Relaxed point defects in Na2NbBiO6 (R-3)

Each is one defect in a periodic cell, named by the atoms that it adds and removes. Nearby atoms may have rearranged, and its site needn't be the most stable one. Unless it was free, the lattice is the bulk crystal's, which may come from another functional.

One interstitial Cu atom (Bi6CuNa12Nb6O36, net moment 1 μB), relaxed in r2SCAN with the lattice free:
61
Lattice="-8.2382 -4.72 0.0278 8.2527 -4.7453 0.0166 16.5033 -12.6961 10.6904" pbc="T T T"
Bi 0.042 -3.113 0.025
Bi 5.434 -3.227 0.253
Bi 2.738 -7.742 0.512
O 7.275 -6.325 0.981
O -1.038 -4.7 0.967
O 5.015 -7.893 1.057
O -1.011 -7.654 1.24
O 4.79 -4.958 1.208
O 1.764 -3.005 1.151
O 2.02 -9.685 1.318
O -3.835 -6.489 1.344
O 1.328 -6.163 1.372
Na 0.002 -9.463 2.336
Na 2.724 -4.686 2.357
Na 5.524 -9.54 2.644
Na 5.59 -6.375 3.041
Na 8.259 -11.091 3.249
Na 2.691 -11.045 3.199
O 6.628 -13.953 4.203
O 11.57 -11.059 4.202
O 1.095 -8.24 4.231
O 12.049 -8.235 4.201
O 0.55 -11.029 4.271
O 6.113 -11.033 4.278
O 3.894 -9.208 4.275
O 9.358 -9.202 4.277
O 6.564 -8.223 4.279
Nb 5.519 -12.669 5.014
Nb 11.02 -12.637 5.082
Nb 8.236 -7.913 5.108
Nb 11.005 -9.47 5.629
Nb 8.284 -14.231 5.66
Nb 5.49 -9.482 5.71
O 4.479 -13.911 6.44
O 7.14 -12.92 6.425
O 7.707 -15.821 6.534
O 9.937 -13.898 6.502
O 15.441 -13.908 6.526
O 12.633 -12.916 6.513
O 4.899 -11.098 6.461
O 10.467 -11.095 6.454
O 9.918 -8.187 6.492
Na 8.312 -11.08 7.474
Na 13.712 -11.072 7.594
Na 11.007 -15.761 7.727
Na 13.774 -17.357 8.092
Na 11.006 -12.677 8.409
Na 16.53 -12.665 8.404
O 14.93 -15.662 9.292
O 17.166 -17.37 9.435
O 12.027 -14.472 9.445
O 17.57 -14.504 9.379
O 14.457 -12.489 9.453
O 9.359 -15.678 9.572
O 20.333 -15.73 9.584
O 14.52 -19.003 9.682
O 12.037 -17.382 9.736
Bi 13.806 -14.265 10.377
Bi 16.478 -19.013 10.549
Bi 19.249 -14.25 10.591
Cu 13.766 -17.409 10.701
